Relaxed structures: Y3Ag2Al

Films of Y3Ag2Al with (10-10) faces were cut to different thicknesses. Each has the bulk's composition, and bare surfaces. Indices refer to the conventional cell of the ordered crystal (P-3m1). The in-plane lattice was held at the bulk's, and all atoms relaxed.

Y3Ag2Al (P-3m1), relaxed in PBEsol:
{"group": "P-3m1", "cell": {"a": 5.052, "c": 6.258}, "sites": [["Ag", "2d", "1/3", "2/3", 0.7976], ["Al", "1b", 0, 0, 0.5], ["Y", "1a", 0, 0, 0], ["Y", "2d", "1/3", "2/3", 0.3181]]}

Y3Ag2Al (P-3m1), relaxed in r2SCAN+SOC:
{"group": "P-3m1", "cell": {"a": 5.114, "c": 6.317}, "sites": [["Ag", "2d", "1/3", "2/3", 0.8035], ["Al", "1b", 0, 0, 0.5], ["Y", "1a", 0, 0, 0], ["Y", "2d", "1/3", "2/3", 0.3213]]}

The (10-10) surface of Y3Ag2Al (P-3m1), 4.4 Å film, relaxed in r2SCAN:
6
Lattice="5.1154 0 0 0 6.3175 0 0 0 15.9167" pbc="T T F"
Y 0 2.206 6.508
Ag 0 5.273 6.787
Y 2.558 0 7.958
Al 2.558 3.159 7.958
Ag 0 1.044 9.129
Y 0 4.111 9.408

The (10-10) surface of Y3Ag2Al (P-3m1), 4.4 Å film, relaxed in PBEsol:
6
Lattice="5.0517 0 0 0 6.2582 0 0 0 15.9167" pbc="T T F"
Y 0 2.169 6.515
Ag 0 5.197 6.809
Y 2.526 0 7.958
Al 2.526 3.129 7.958
Ag 0 1.061 9.108
Y 0 4.089 9.401

The (10-10) surface of Y3Ag2Al (P-3m1), 4.4 Å film, relaxed in r2SCAN+SOC:
6
Lattice="5.1143 0 0 0 6.317 0 0 0 15.9167" pbc="T T F"
Y 0 2.208 6.505
Ag 0 5.273 6.791
Y 2.557 0 7.958
Al 2.557 3.158 7.958
Ag 0 1.044 9.125
Y 0 4.109 9.411

The (10-10) surface of Y3Ag2Al (P-3m1), 8.7 Å film, relaxed in r2SCAN:
12
Lattice="5.1154 0 0 0 6.3175 0 0 0 20.2916" pbc="T T F"
Y 0 2.171 6.571
Ag 0 5.252 6.792
Al 2.558 3.269 7.756
Y 2.558 0.074 7.885
Ag 0 1.051 9.461
Y 0 4.219 9.47
Y 2.558 2.098 10.821
Ag 2.558 5.267 10.831
Y 0 6.244 12.407
Al 0 3.049 12.536
Ag 2.558 1.065 13.5
Y 2.558 4.146 13.72

The (10-10) surface of Y3Ag2Al (P-3m1), 8.7 Å film, relaxed in PBEsol:
12
Lattice="5.0517 0 0 0 6.2582 0 0 0 20.2916" pbc="T T F"
Y 0 2.12 6.6
Ag 0 5.165 6.824
Al 2.526 3.235 7.782
Y 2.526 0.065 7.913
Ag 0 1.069 9.454
Y 0 4.182 9.478
Y 2.526 2.076 10.813
Ag 2.526 5.189 10.838
Y 0 6.193 12.379
Al 0 3.023 12.51
Ag 2.526 1.094 13.468
Y 2.526 4.139 13.692

The (10-10) surface of Y3Ag2Al (P-3m1), 8.7 Å film, relaxed in r2SCAN+SOC:
12
Lattice="5.1143 0 0 0 6.317 0 0 0 20.2916" pbc="T T F"
Y 0 2.169 6.57
Ag 0 5.251 6.795
Al 2.557 3.269 7.755
Y 2.557 0.075 7.886
Ag 0 1.048 9.464
Y 0 4.216 9.471
Y 2.557 2.101 10.821
Ag 2.557 5.269 10.828
Y 0 6.242 12.406
Al 0 3.048 12.537
Ag 2.557 1.066 13.497
Y 2.557 4.147 13.721

The (10-10) surface of Y3Ag2Al (P-3m1), 13.1 Å film, relaxed in r2SCAN:
18
Lattice="5.1154 0 0 0 6.3175 0 0 0 24.6666" pbc="T T F"
Y 0 2.191 6.505
Ag 0 5.283 6.699
Al 2.558 3.217 7.788
Y 2.558 0.044 7.855
Ag 0 1.221 9.363
Y 0 4.294 9.406
Y 2.558 2.056 10.849
Ag 2.558 5.148 10.859
Y 0 0 12.333
Al 0 3.159 12.333
Ag 2.558 1.169 13.807
Y 2.558 4.262 13.818
Y 0 2.024 15.26
Ag 0 5.097 15.303
Y 2.558 6.274 16.811
Al 2.558 3.1 16.879
Ag 0 1.034 17.967
Y 0 4.127 18.162

The (10-10) surface of Y3Ag2Al (P-3m1), 13.1 Å film, relaxed in PBEsol:
18
Lattice="5.0517 0 0 0 6.2582 0 0 0 24.6666" pbc="T T F"
Y 0 2.139 6.567
Ag 0 5.194 6.761
Al 2.526 3.186 7.846
Y 2.526 0.039 7.915
Ag 0 1.244 9.386
Y 0 4.266 9.443
Y 2.526 2.021 10.865
Ag 2.526 5.057 10.879
Y 0 0 12.333
Al 0 3.129 12.333
Ag 2.526 1.202 13.788
Y 2.526 4.237 13.802
Y 0 1.992 15.223
Ag 0 5.014 15.28
Al 2.526 3.073 16.821
Y 2.526 6.219 16.751
Ag 0 1.064 17.906
Y 0 4.119 18.1

The (10-10) surface of Y3Ag2Al (P-3m1), 13.1 Å film, relaxed in r2SCAN+SOC:
18
Lattice="5.1143 0 0 0 6.317 0 0 0 24.6666" pbc="T T F"
Y 0 2.191 6.504
Ag 0 5.282 6.701
Al 2.557 3.216 7.79
Y 2.557 0.043 7.855
Ag 0 1.222 9.362
Y 0 4.293 9.407
Y 2.557 2.054 10.849
Ag 2.557 5.146 10.859
Y 0 0 12.333
Al 0 3.158 12.333
Ag 2.557 1.171 13.807
Y 2.557 4.263 13.817
Y 0 2.024 15.26
Ag 0 5.095 15.304
Y 2.557 6.274 16.811
Al 2.557 3.101 16.876
Ag 0 1.035 17.966
Y 0 4.126 18.163

The (10-10) surface of Y3Ag2Al (P-3m1), 17.5 Å film, relaxed in r2SCAN:
24
Lattice="5.1154 0 0 0 6.3175 0 0 0 29.0416" pbc="T T F"
Y 0 2.214 6.496
Ag 0 5.301 6.72
Al 2.558 3.279 7.746
Y 2.558 0.092 7.834
Ag 0 1.15 9.377
Y 0 4.267 9.414
Ag 2.558 5.261 10.744
Y 2.558 2.119 10.815
Y 0 0.032 12.314
Al 0 3.158 12.391
Ag 2.558 1.349 13.744
Y 2.558 4.357 13.747
Y 0 1.96 15.294
Ag 0 4.969 15.298
Al 2.558 3.16 16.651
Y 2.558 6.286 16.728
Y 0 4.199 18.226
Ag 0 1.056 18.298
Y 2.558 2.05 19.627
Ag 2.558 5.167 19.665
Y 0 6.225 21.208
Al 0 3.038 21.296
Ag 2.558 1.016 22.321
Y 2.558 4.104 22.545

The (10-10) surface of Y3Ag2Al (P-3m1), 17.5 Å film, relaxed in PBEsol:
24
Lattice="5.0517 0 0 0 6.2582 0 0 0 29.0416" pbc="T T F"
Y 0 2.159 6.585
Ag 0 5.208 6.814
Al 2.526 3.246 7.824
Y 2.526 0.086 7.919
Ag 0 1.162 9.421
Y 0 4.228 9.481
Ag 2.526 5.183 10.79
Y 2.526 2.094 10.864
Y 0 0.039 12.337
Al 0 3.136 12.431
Ag 2.526 1.373 13.763
Y 2.526 4.346 13.754
Y 0 1.912 15.287
Ag 0 4.885 15.279
Al 2.526 3.122 16.611
Y 2.526 6.22 16.704
Y 0 4.164 18.178
Ag 0 1.075 18.252
Y 2.526 2.031 19.561
Ag 2.526 5.096 19.62
Y 0 6.172 21.122
Al 0 3.012 21.217
Ag 2.526 1.05 22.228
Y 2.526 4.099 22.456

The (10-10) surface of Y3Ag2Al (P-3m1), 17.5 Å film, relaxed in r2SCAN+SOC:
24
Lattice="5.1143 0 0 0 6.317 0 0 0 29.0416" pbc="T T F"
Y 0 2.213 6.497
Ag 0 5.299 6.724
Al 2.557 3.28 7.745
Y 2.557 0.092 7.835
Ag 0 1.149 9.377
Y 0 4.265 9.416
Ag 2.557 5.262 10.743
Y 2.557 2.119 10.816
Y 0 0.031 12.314
Al 0 3.157 12.393
Ag 2.557 1.351 13.744
Y 2.557 4.359 13.747
Y 0 1.958 15.295
Ag 0 4.966 15.297
Al 2.557 3.16 16.649
Y 2.557 6.286 16.728
Y 0 4.198 18.226
Ag 0 1.055 18.299
Y 2.557 2.052 19.626
Ag 2.557 5.168 19.665
Y 0 6.225 21.207
Al 0 3.037 21.296
Ag 2.557 1.018 22.318
Y 2.557 4.104 22.545
